Relaxed crystal structures

Mg2In2Se4S (P-3m1), relaxed in r2SCAN+rVV10:
{"group": "P-3m1", "cell": {"a": 3.977, "c": 16.321}, "sites": [["Mg", "2d", "1/3", "2/3", 0.0901], ["In", "2d", "1/3", "2/3", 0.6745], ["Se", "2d", "1/3", "2/3", 0.403], ["Se", "2d", "1/3", "2/3", 0.8271], ["S", "1a", 0, 0, 0]]}

Mg3In2S6 (R3), relaxed in r2SCAN+rVV10:
{"group": "R3", "cell": {"a": 6.942, "c": 19.256}, "sites": [["Mg", "9b", 0.0017, 0.321, 0], ["In", "3a", 0, 0, 0.1631], ["In", "3a", 0, 0, 0.5002], ["S", "3a", 0, 0, 0.294], ["S", "3a", 0, 0, 0.6294], ["S", "3a", 0, 0, 0.9594], ["S", "9b", 0.0149, 0.3456, 0.4613]]}

AgMg2InS4 (I-42m), relaxed in r2SCAN+rVV10:
{"group": "I-42m", "cell": {"a": 5.777, "c": 11.187}, "sites": [["Ag", "2a", 0, 0, 0], ["Mg", "4d", 0, 0.5, 0.25], ["In", "2b", 0, 0, 0.5], ["S", "8i", 0.2565, 0.2565, 0.1301]]}
